Relaxed structures from a DFT study of an O vacancy near the interface of amorphous Al2O3 on amorphous InGaZnO4

They can include metastable forms and reference structures, such as a clean host or a free molecule. Learned potentials proposed many of the starting structures, and made any amorphous part.

A reaction's end (Al52Ga20HIn20O157Zn20, charge +1), relaxed in r2SCAN:
270
Lattice="11 0 0 0 11 0 0 0 25.6374" pbc="T T T"
O 7.566 9.492 0.225
O 0.279 9.923 0.229
Ga 8.29 3.756 0.311
In 2.564 3.961 0.494
Zn 6.932 0.267 0.664
Zn 3.542 0.552 0.677
O 5.699 7.192 0.656
Ga 5.686 5.308 1.083
O 8.96 5.331 1.094
In 3.574 7.521 1.071
O 1.388 7.723 1.13
In 9.406 9.097 1.054
O 5.835 3.234 1.173
In 10.94 6.148 1.166
O 3.832 5.395 1.319
O 3.084 2.213 1.64
O 9.075 2.665 1.609
Zn 10.98 2.902 1.634
O 3.343 9.817 1.585
O 0.405 0.977 1.736
Zn 1.464 9.649 1.832
O 0.923 4.481 2.183
O 5.826 0.289 2.347
O 9.644 7.546 2.539
O 8.8 10.599 2.475
Ga 5.793 2.12 2.569
O 6.393 5.562 2.87
Zn 8.446 5.816 2.952
Ga 10.374 0.309 3.088
O 4.3 7.708 3.088
Ga 2.848 2.029 3.434
Zn 8.847 2.881 3.507
O 0.408 9.735 3.497
In 4.28 9.888 3.475
O 1.055 6.725 3.721
O 7.152 2.092 3.829
O 4.599 2.688 3.896
Zn 4.994 4.696 3.979
Ga 1.347 4.882 3.971
Ga 10.735 7.99 3.973
In 7.38 10.918 4.132
O 2.915 0.366 4.159
O 9.35 4.552 4.264
Zn 2.874 7.136 4.268
In 6.029 7.328 4.299
O 1.645 3.018 4.359
O 10.106 1.471 4.493
O 6.021 9.396 4.477
O 3.216 5.204 4.572
O 7.928 6.907 5.005
Zn 1.607 10.197 5.034
O 2.97 8.847 5.135
Ga 5.745 2.42 5.493
O 6.177 4.236 5.542
O 8.764 10.057 5.486
Zn 0.125 2.955 5.638
O 10.66 8.135 5.778
O 0.859 4.903 5.907
O 6.631 0.905 5.965
In 8.263 5.001 5.958
O 5.088 6.835 6.158
In 2.811 4.044 6.372
In 9.771 0.537 6.485
O 4.172 2.326 6.591
In 8.667 8.238 6.592
Zn 0.303 6.541 6.72
O 0.831 10.751 6.732
In 3.891 8.311 6.931
O 9.746 2.619 7.043
Zn 2.762 0.928 7.089
O 1.519 2.505 7.145
O 4.168 10.419 7.329
Zn 5.649 5.391 7.401
O 9.413 6.306 7.38
O 1.756 7.692 7.609
In 6.375 10.831 7.692
O 7.437 4.433 7.807
O 7.054 8.819 7.828
Ga 0.819 9.297 7.892
O 3.998 4.502 8.045
O 8.452 0.412 8.164
In 8.095 2.552 8.514
Ga 4.43 2.706 8.537
O 10.13 9.056 8.639
O 6.09 1.865 8.668
In 0.253 3 8.743
Zn 8.57 5.518 9.007
O 4.206 8.332 9.042
O 3.328 1.188 9.154
Ga 3.894 10.241 9.23
O 5.952 6.085 9.334
O 1.974 9.772 9.348
O 10.955 1.109 9.572
O 9.478 3.817 9.642
Zn 2.304 7.655 9.572
In 6.301 8.136 9.659
O 5.693 10.389 9.883
O 1.685 3.784 10.02
In 9.355 10.933 10.021
Zn 1.644 0.501 10.143
Ga 10.011 7.899 10.127
O 8.359 7.035 10.239
O 4.582 3.386 10.383
Ga 4.727 5.245 10.389
O 0.547 6.967 10.373
Zn 6.135 1.352 10.607
O 8.099 1.55 10.594
O 3.224 6.397 10.755
Ga 2.94 2.914 11.161
O 9.761 9.349 11.325
In 1.342 5.339 11.449
In 9.223 2.958 11.68
O 2.188 1.36 11.75
O 3.428 9.319 11.843
Zn 7.539 6.206 11.912
O 5.93 8.359 11.921
Ga 4.22 7.466 12.02
O 5.385 5.839 12.115
O 5.291 1.194 12.28
O 10.758 4.258 12.285
Zn 5.125 10.283 12.263
O 7.905 4.426 12.412
O 2.828 4.186 12.471
O 10.163 1.272 12.733
Ga 0.978 1.27 13.111
Ga 9.81 8.818 13.094
O 8.358 7.585 13.23
Ga 2.307 9.127 13.318
O 0.572 8.145 13.399
Zn 4.265 4.862 13.478
O 3.215 7.35 13.549
Ga 6.739 8.295 13.73
O 7.785 2.196 13.883
O 1.457 10.713 13.938
Ga 5.899 1.669 13.974
Al 0.024 4.084 13.994
O 6.388 10.038 13.984
Al 7.755 4.004 14.113
O 5.729 3.639 14.212
O 0.939 2.626 14.33
O 1.13 5.413 14.264
O 9.53 9.902 14.53
In 9.291 1.021 14.753
Al 0.734 7.034 14.775
O 9.469 4.014 14.858
O 7.347 5.503 15.099
O 3.139 9.275 15.089
H 5.495 3.592 15.159
O 5.722 7.618 15.226
O 4.082 5.713 15.311
Al 3.669 7.562 15.352
Al 6.237 10.87 15.547
O 10.203 7.208 15.589
Al 1.95 10.434 15.69
O 2.922 3.477 15.834
Al 2.18 5.113 15.825
Al 5.761 5.87 15.922
Al 8.628 6.45 16.02
O 1.997 6.941 16.01
Al 9.821 8.973 16.035
Al 1.306 2.514 16.113
O 7.85 0.226 16.235
O 2.194 1.018 16.315
O 8.192 8.232 16.294
O 10.455 1.896 16.369
O 0.46 9.637 16.375
O 0.594 4.258 16.518
Al 9.765 3.582 16.695
O 5.532 9.785 16.755
O 5.58 4.302 16.929
Al 6.563 8.303 16.963
O 7.954 2.819 17.158
Al 3.934 3.696 17.24
O 8.874 5.147 17.219
O 4.049 7.679 17.287
O 6.668 6.492 17.401
Al 7.231 4.344 17.646
Al 7.833 1.154 17.748
O 2.715 10.161 17.664
O 2.738 5.075 17.78
Al 4.204 9.34 17.839
O 4.158 2.211 18.089
O 1.463 2.524 18.108
Al 0.962 9.564 18.102
Al 2.575 1.048 18.169
Al 2.736 6.857 18.211
Al 1.054 4.289 18.464
O 6.39 0.585 18.622
O 10.192 3.459 18.55
O 1.384 7.929 18.562
O 10.175 9.083 18.571
O 9.271 0.808 18.739
O 6.808 8.59 18.723
Al 10.827 1.784 18.766
O 0.103 5.745 18.816
O 0.837 0.189 18.853
Al 9.427 5.042 19.233
Al 7.215 6.853 19.168
O 7.448 4.743 19.346
Al 10.696 7.425 19.271
O 8.944 6.833 19.355
Al 5.071 1.557 19.51
O 4.548 9.348 19.617
Al 9.446 10.294 19.66
Al 6.357 10.02 19.815
O 3.321 0.831 19.868
O 3.453 6.725 19.858
O 1.842 4.249 20.244
O 5.947 6.417 20.335
O 0.416 1.894 20.506
O 5.978 2.824 20.472
O 7.964 10.247 20.536
Al 4.821 7.766 20.714
Al 0.955 0.171 20.75
Al 6.145 4.647 20.796
O 2.045 9.733 20.841
O 5.541 0.379 20.892
O 9.771 4.715 20.953
Al 2.92 5.474 20.977
O 0.094 7.46 20.994
Al 3.738 10.441 20.962
O 10.417 10.357 21.091
Al 1.302 3.04 21.437
O 6.184 8.799 21.442
O 4.35 4.588 21.594
Al 6.585 1.674 21.834
Al 0.055 5.782 21.826
Al 1.645 8.158 21.767
O 3.609 8.242 21.984
O 1.836 6.276 22.117
Al 7.567 9.633 22.149
O 8.253 2.353 22.253
O 7.179 4.878 22.302
Al 8.855 4.205 22.396
O 2.688 2.458 22.457
O 0.998 0.426 22.554
O 0.469 4.005 22.631
O 3.849 10.927 22.763
Al 4.122 3.399 22.902
Al 10.587 10.229 22.885
O 6.962 0.116 23.02
O 9.036 9.082 22.998
O 5.595 2.432 23.126
O 9.785 5.945 23.102
Al 2.461 0.871 23.304
O 0.738 8.826 23.27
O 5.011 6.43 23.595
Al 4.138 7.903 23.621
Al 6.57 5.767 23.719
Al 9.27 7.467 23.772
Al 5.329 10.829 23.751
Al 8.702 1.736 23.873
O 9.987 0.537 24.189
O 9.314 3.552 24.195
O 7.571 7.17 24.201
O 5.353 9.12 24.243
Al 0.1 3.954 24.323
O 4.035 3.492 24.673
O 2.822 8.051 24.754
O 2.146 0.564 24.968
Al 5.698 2.667 25.014
Al 1.039 8.393 25.011
O 6.684 4.61 25.097
O 5.186 0.826 25.227
O 7.495 1.969 25.178
O 0.989 5.168 25.213
O 10.253 7.673 25.241
Al 6.553 8.232 25.207
O 0.574 2.593 25.34
Al 0.438 0.757 25.499

A reaction's end (Al52Ga20HIn20O157Zn20, charge +1), relaxed in r2SCAN:
270
Lattice="11 0 0 0 11 0 0 0 25.6374" pbc="T T T"
O 7.57 9.482 0.217
O 0.281 9.911 0.222
Ga 8.299 3.745 0.299
In 2.572 3.952 0.485
Zn 6.932 0.255 0.655
Zn 3.544 0.543 0.666
O 5.705 7.186 0.652
In 9.409 9.086 1.049
Ga 5.692 5.3 1.073
O 8.967 5.323 1.08
In 3.58 7.514 1.067
O 1.392 7.713 1.122
O 5.835 3.225 1.162
In 10.946 6.138 1.155
O 3.838 5.387 1.312
O 3.084 2.203 1.634
O 9.079 2.659 1.602
Zn 10.986 2.892 1.623
O 3.343 9.812 1.583
O 0.406 0.967 1.727
Zn 1.465 9.638 1.827
O 0.926 4.474 2.177
O 5.829 0.282 2.34
O 9.646 7.536 2.535
O 8.803 10.587 2.475
Ga 5.797 2.113 2.56
O 6.4 5.558 2.862
Zn 8.45 5.805 2.936
Ga 10.377 0.302 3.082
O 4.303 7.705 3.086
Ga 2.852 2.024 3.429
Zn 8.851 2.877 3.501
O 0.409 9.727 3.493
In 4.28 9.885 3.473
O 1.059 6.722 3.719
O 7.155 2.087 3.82
O 4.604 2.685 3.887
Zn 4.998 4.693 3.967
Ga 1.35 4.879 3.965
Ga 10.734 7.982 3.972
In 7.384 10.914 4.129
O 2.916 0.364 4.162
O 9.348 4.552 4.256
Zn 2.878 7.133 4.269
In 6.034 7.327 4.295
O 1.649 3.015 4.355
O 10.109 1.465 4.487
O 6.021 9.397 4.477
O 3.22 5.2 4.564
O 7.927 6.912 5.016
Zn 1.604 10.19 5.032
O 2.971 8.843 5.138
Ga 5.753 2.421 5.484
O 6.182 4.238 5.534
O 8.759 10.055 5.496
Zn 0.132 2.949 5.636
O 10.662 8.134 5.778
O 0.863 4.902 5.904
O 6.648 0.911 5.964
In 8.27 5.003 5.955
O 5.087 6.836 6.152
In 2.818 4.044 6.364
In 9.77 0.538 6.484
O 4.178 2.325 6.58
In 8.669 8.237 6.602
Zn 0.307 6.54 6.721
O 0.831 10.75 6.732
In 3.893 8.309 6.934
O 9.753 2.618 7.038
Zn 2.769 0.928 7.076
O 1.527 2.507 7.144
O 4.183 10.42 7.325
Zn 5.654 5.39 7.388
O 9.415 6.308 7.384
O 1.759 7.691 7.618
In 6.382 10.835 7.688
O 7.442 4.432 7.802
O 7.061 8.83 7.85
Ga 0.819 9.294 7.892
O 4.005 4.5 8.038
O 8.461 0.416 8.175
In 8.103 2.556 8.511
Ga 4.435 2.707 8.528
O 6.094 1.863 8.659
In 0.268 3.022 8.739
O 10.136 9.058 8.655
Zn 8.557 5.532 9.01
O 4.213 8.341 9.044
O 3.329 1.196 9.14
Ga 3.892 10.248 9.22
O 5.961 6.091 9.312
O 1.976 9.786 9.338
O 10.949 1.147 9.606
O 9.486 3.829 9.626
Zn 2.31 7.665 9.587
In 6.304 8.135 9.675
O 5.673 10.407 9.915
O 1.691 3.814 10.024
In 9.361 10.945 10.037
Zn 1.645 0.516 10.131
Ga 10.02 7.91 10.153
O 8.365 7.045 10.255
O 4.595 3.383 10.38
Ga 4.749 5.246 10.383
O 0.562 6.989 10.412
Zn 6.13 1.348 10.597
O 8.089 1.561 10.605
O 3.24 6.39 10.747
Ga 2.937 2.937 11.154
O 9.784 9.369 11.345
In 1.369 5.361 11.492
In 9.273 2.966 11.648
O 2.204 1.37 11.739
O 3.393 9.296 11.834
Zn 7.559 6.205 11.949
O 5.906 8.396 11.942
Ga 4.223 7.443 12.031
O 5.421 5.86 12.089
Zn 5.071 10.277 12.227
O 5.241 1.191 12.283
O 10.806 4.234 12.29
O 7.984 4.423 12.405
O 2.865 4.193 12.481
O 10.17 1.268 12.719
Ga 0.99 1.26 13.093
Ga 9.808 8.845 13.122
O 8.334 7.65 13.215
Ga 2.287 9.083 13.319
Zn 4.361 4.757 13.482
O 3.2 7.33 13.543
O 0.543 8.128 13.456
Ga 6.718 8.343 13.733
Ga 5.93 1.937 13.783
O 7.77 2.134 13.897
O 1.464 10.697 13.915
Al 0.016 4.062 14.01
O 6.347 10.109 13.983
O 5.842 3.721 14.148
Al 7.716 4.003 14.105
O 0.932 2.597 14.331
O 1.097 5.418 14.279
O 9.532 9.925 14.565
In 9.339 1.046 14.754
Al 0.688 7.023 14.845
O 9.456 3.895 14.851
O 7.416 5.538 15.068
O 3.147 9.254 15.081
H 5.361 1.18 15.175
O 5.715 7.595 15.198
O 4.077 5.693 15.304
Al 3.683 7.533 15.341
Al 6.295 10.798 15.577
O 10.166 7.215 15.68
Al 1.959 10.42 15.665
O 2.925 3.452 15.805
Al 2.203 5.094 15.803
Al 5.788 5.747 15.833
O 2.005 6.924 16.03
Al 1.325 2.497 16.109
Al 8.557 6.494 16.127
Al 9.811 8.989 16.085
O 7.837 0.289 16.216
O 2.22 0.999 16.29
O 8.145 8.314 16.286
O 10.479 1.861 16.407
O 0.481 9.627 16.358
O 0.6 4.232 16.502
Al 9.775 3.56 16.694
O 5.523 9.771 16.752
Al 6.507 8.251 16.949
O 5.6 4.33 17
O 7.969 2.807 17.188
Al 3.981 3.668 17.177
O 8.899 5.115 17.225
O 6.769 6.469 17.334
O 4.083 7.664 17.284
Al 7.245 4.327 17.662
O 2.728 10.154 17.658
Al 7.84 1.153 17.765
O 2.751 5.045 17.756
Al 4.202 9.322 17.848
O 4.184 2.178 18.043
Al 2.601 1.038 18.147
O 1.486 2.501 18.093
Al 0.984 9.555 18.08
Al 2.743 6.83 18.177
Al 1.08 4.269 18.447
O 10.218 3.442 18.55
O 1.401 7.924 18.549
O 10.175 9.07 18.514
O 6.398 0.556 18.613
O 9.278 0.785 18.735
Al 10.842 1.761 18.736
O 6.764 8.545 18.712
O 0.842 0.167 18.842
O 0.132 5.731 18.801
Al 9.453 5.03 19.21
Al 7.229 6.824 19.158
Al 10.718 7.412 19.243
O 8.965 6.83 19.314
O 7.466 4.753 19.354
Al 5.082 1.546 19.488
O 4.544 9.342 19.619
Al 9.458 10.268 19.639
O 3.454 6.71 19.836
Al 6.357 9.992 19.807
O 3.337 0.832 19.85
O 1.855 4.226 20.23
O 5.949 6.403 20.321
O 0.424 1.875 20.488
O 5.989 2.815 20.452
O 7.974 10.199 20.509
Al 0.956 0.157 20.737
Al 4.819 7.751 20.698
Al 6.149 4.638 20.787
O 2.059 9.73 20.837
O 5.553 0.369 20.879
O 9.777 4.717 20.937
Al 3.746 10.446 20.949
Al 2.925 5.459 20.957
O 0.102 7.456 20.971
O 10.425 10.329 21.073
Al 1.303 3.024 21.421
O 6.181 8.786 21.437
O 4.355 4.577 21.585
Al 6.59 1.666 21.82
Al 0.059 5.776 21.808
Al 1.655 8.145 21.752
O 3.608 8.211 21.976
O 1.835 6.258 22.098
Al 7.572 9.616 22.135
O 8.259 2.344 22.239
O 7.186 4.867 22.293
O 2.689 2.445 22.449
Al 8.865 4.197 22.38
O 0.997 0.412 22.543
O 0.465 3.986 22.615
O 3.855 10.917 22.751
Al 4.124 3.387 22.891
Al 10.591 10.212 22.872
O 6.971 0.104 23.004
O 9.04 9.068 22.987
O 5.599 2.421 23.113
O 9.793 5.937 23.09
Al 2.462 0.857 23.293
O 0.743 8.81 23.259
O 5.019 6.416 23.597
Al 4.143 7.888 23.613
Al 6.578 5.755 23.711
Al 5.336 10.818 23.738
Al 9.276 7.456 23.764
Al 8.706 1.724 23.86
O 9.989 0.524 24.178
O 9.318 3.542 24.185
O 7.577 7.159 24.193
O 5.359 9.108 24.232
Al 0.106 3.94 24.309
O 4.039 3.48 24.663
O 2.829 8.042 24.748
O 2.148 0.55 24.957
Al 5.703 2.656 25.003
Al 1.044 8.383 25.002
O 6.691 4.6 25.09
O 5.191 0.813 25.215
O 7.499 1.959 25.167
O 0.995 5.154 25.203
O 10.258 7.662 25.234
Al 6.558 8.221 25.197
O 0.576 2.58 25.33
Al 0.439 0.745 25.488

A reaction's end (Al52Ga20HIn20O157Zn20, charge +1), relaxed in r2SCAN:
270
Lattice="11 0 0 0 11 0 0 0 25.6374" pbc="T T T"
O 7.562 9.469 0.216
O 0.273 9.901 0.218
Ga 8.292 3.733 0.29
In 2.565 3.944 0.481
Zn 6.923 0.242 0.656
Zn 3.531 0.538 0.662
O 5.698 7.179 0.657
In 9.402 9.077 1.043
Ga 5.686 5.292 1.065
O 8.959 5.314 1.07
In 10.937 6.128 1.148
In 3.57 7.504 1.073
O 1.383 7.704 1.126
O 5.829 3.216 1.16
O 3.833 5.376 1.314
O 3.077 2.197 1.636
O 9.072 2.653 1.601
Zn 10.981 2.887 1.618
O 3.334 9.812 1.588
O 0.396 0.959 1.721
Zn 1.455 9.631 1.823
O 0.916 4.471 2.181
O 5.827 0.278 2.348
O 9.646 7.528 2.533
O 8.793 10.579 2.472
Ga 5.79 2.11 2.56
O 6.394 5.554 2.855
Zn 8.443 5.8 2.924
Ga 10.367 0.295 3.075
O 4.287 7.702 3.092
Ga 2.85 2.021 3.432
Zn 8.848 2.874 3.498
O 0.407 9.726 3.496
In 4.266 9.884 3.478
O 1.061 6.721 3.738
O 7.148 2.088 3.827
O 4.601 2.681 3.891
Zn 4.992 4.689 3.957
Ga 1.348 4.878 3.969
Ga 10.732 7.98 3.97
In 7.371 10.911 4.128
O 2.91 0.366 4.179
O 9.347 4.552 4.247
Zn 2.876 7.136 4.298
In 6.024 7.326 4.286
O 1.649 3.017 4.356
O 10.105 1.464 4.479
O 6.007 9.396 4.481
O 3.221 5.199 4.57
O 7.919 6.915 5.001
Zn 1.593 10.192 5.043
O 2.97 8.853 5.155
Ga 5.773 2.425 5.484
O 6.181 4.249 5.526
O 8.756 10.05 5.477
Zn 0.145 2.937 5.636
O 10.658 8.138 5.776
O 0.87 4.897 5.921
In 8.269 5.01 5.941
O 6.668 0.919 5.986
O 5.083 6.848 6.151
In 2.832 4.047 6.371
In 9.758 0.533 6.467
O 4.205 2.335 6.593
In 8.656 8.239 6.584
Zn 0.31 6.547 6.716
O 0.811 10.751 6.742
In 3.912 8.334 6.947
O 9.782 2.604 7.044
Zn 2.805 0.928 7.084
O 1.553 2.491 7.141
Zn 5.661 5.398 7.375
O 9.409 6.322 7.367
O 4.189 10.437 7.355
O 1.761 7.701 7.622
In 6.39 10.86 7.729
O 7.453 4.426 7.788
O 7.072 8.846 7.855
Ga 0.821 9.3 7.904
O 4.018 4.509 8.047
O 8.485 0.424 8.183
In 8.124 2.562 8.515
Ga 4.458 2.713 8.537
O 6.118 1.879 8.696
In 0.298 3.028 8.725
O 10.149 9.079 8.694
Zn 8.553 5.55 8.987
O 4.227 8.356 9.059
O 3.339 1.215 9.166
O 5.984 6.107 9.289
O 1.98 9.806 9.344
Ga 3.907 10.26 9.267
O 9.52 3.863 9.591
Zn 2.319 7.665 9.58
In 6.328 8.151 9.684
O 10.928 1.231 9.756
O 5.701 10.434 9.923
O 1.699 3.833 10.025
In 9.364 10.935 10.045
Zn 1.644 0.529 10.134
Ga 10.034 7.91 10.177
O 8.386 7.027 10.268
O 4.616 3.391 10.382
Ga 4.766 5.257 10.356
O 0.582 6.992 10.414
O 8.122 1.582 10.62
Zn 6.149 1.432 10.671
O 3.269 6.407 10.741
Ga 2.948 2.944 11.141
O 9.762 9.36 11.374
In 1.402 5.383 11.518
In 9.39 2.983 11.573
O 2.201 1.386 11.749
O 3.441 9.347 11.808
Zn 7.567 6.144 11.932
O 5.951 8.415 11.934
Ga 4.265 7.487 11.995
O 5.466 5.879 12.053
O 10.835 4.261 12.318
Zn 5.143 10.31 12.265
O 5.322 1.217 12.368
O 7.984 4.317 12.371
O 2.891 4.201 12.463
O 10.121 1.279 12.789
Ga 0.98 1.272 13.091
Ga 9.824 8.775 13.138
O 8.351 7.569 13.232
Ga 2.32 9.109 13.284
Zn 4.372 4.826 13.442
O 0.585 8.109 13.389
O 3.256 7.363 13.507
Ga 6.747 8.314 13.746
O 1.42 10.689 13.899
O 6.398 10.079 13.997
Ga 5.596 1.855 14.088
O 5.812 3.7 14.054
Al 7.677 4.045 14.074
Al 0.054 4.093 14.053
O 0.929 2.592 14.334
O 1.191 5.403 14.274
O 7.724 2.175 14.439
O 9.52 9.805 14.613
In 9.464 0.884 14.808
O 9.456 4.026 14.841
Al 0.759 7.01 14.78
O 7.366 5.55 15.027
O 3.19 9.307 15.03
O 5.718 7.592 15.206
O 4.078 5.704 15.294
Al 3.702 7.57 15.324
H 7.613 2.267 15.423
O 10.233 7.177 15.622
Al 1.963 10.412 15.644
Al 6.263 10.836 15.57
O 2.953 3.434 15.784
Al 2.313 5.131 15.907
Al 5.759 5.733 15.861
Al 8.653 6.406 15.973
O 2.042 7.014 15.956
Al 1.327 2.507 16.116
O 7.86 0.212 16.244
Al 9.825 8.903 16.177
O 2.213 0.998 16.265
O 8.167 8.149 16.317
O 0.487 9.632 16.347
O 10.477 1.855 16.393
Al 4.415 2.971 16.544
O 0.59 4.203 16.455
Al 9.801 3.574 16.676
O 5.552 9.76 16.748
O 5.674 4.142 16.815
Al 6.501 8.193 16.937
O 7.954 2.755 17.136
O 8.859 5.108 17.189
O 4.071 7.695 17.281
O 6.595 6.374 17.39
Al 7.241 4.313 17.631
O 2.73 10.147 17.644
O 2.562 5.205 17.739
Al 7.875 1.103 17.778
Al 4.226 9.342 17.838
O 4.273 1.904 17.882
Al 2.591 1.01 18.137
O 1.492 2.501 18.089
Al 0.99 9.553 18.063
Al 2.739 6.881 18.203
Al 1.126 4.315 18.425
O 10.127 9.049 18.431
O 10.178 3.423 18.524
O 6.455 0.513 18.642
O 1.361 7.93 18.564
O 9.307 0.772 18.745
Al 10.856 1.775 18.747
O 6.759 8.508 18.7
O 0.848 0.157 18.836
O 0.064 5.707 18.804
Al 7.189 6.783 19.145
Al 9.426 5.001 19.224
Al 10.68 7.385 19.236
O 7.445 4.697 19.336
O 8.921 6.803 19.336
Al 5.101 1.489 19.464
O 4.549 9.347 19.615
Al 9.46 10.239 19.622
O 3.34 0.858 19.848
Al 6.372 9.949 19.805
O 3.45 6.737 19.857
O 1.843 4.233 20.229
O 5.938 6.376 20.339
O 5.959 2.784 20.433
O 0.426 1.864 20.491
O 7.986 10.164 20.509
Al 0.957 0.144 20.732
Al 4.815 7.74 20.706
Al 6.124 4.609 20.777
O 2.073 9.73 20.832
O 5.552 0.339 20.878
O 9.762 4.683 20.945
Al 2.922 5.457 20.947
Al 3.754 10.454 20.943
O 0.087 7.446 20.962
O 10.439 10.287 21.048
Al 1.304 3.025 21.413
O 6.184 8.766 21.433
O 4.342 4.562 21.585
Al 1.654 8.134 21.738
Al 6.573 1.647 21.812
Al 0.05 5.761 21.8
O 3.607 8.209 21.985
O 1.828 6.256 22.089
Al 7.57 9.597 22.135
O 8.242 2.322 22.232
O 7.166 4.839 22.288
O 2.677 2.43 22.447
Al 8.845 4.173 22.379
O 0.984 0.393 22.539
O 0.471 3.982 22.614
O 3.851 10.915 22.751
Al 4.112 3.37 22.887
Al 10.588 10.189 22.86
O 6.966 0.086 23.004
O 9.04 9.054 22.986
O 5.587 2.403 23.109
O 9.787 5.921 23.087
Al 2.449 0.843 23.288
O 0.742 8.795 23.253
O 5.008 6.405 23.61
Al 4.133 7.877 23.618
Al 6.567 5.741 23.701
Al 5.329 10.807 23.738
Al 9.271 7.439 23.76
Al 8.69 1.701 23.852
O 9.979 0.507 24.171
O 9.308 3.524 24.174
O 7.569 7.146 24.186
O 5.351 9.098 24.233
Al 0.096 3.931 24.302
O 4.032 3.466 24.661
O 2.822 8.034 24.758
O 2.137 0.541 24.954
Al 5.695 2.643 25
Al 1.038 8.372 24.998
O 6.684 4.589 25.085
O 5.184 0.801 25.219
O 7.491 1.946 25.164
O 0.988 5.141 25.202
O 10.252 7.651 25.23
Al 6.55 8.207 25.193
O 0.563 2.571 25.326
Al 0.426 0.736 25.48
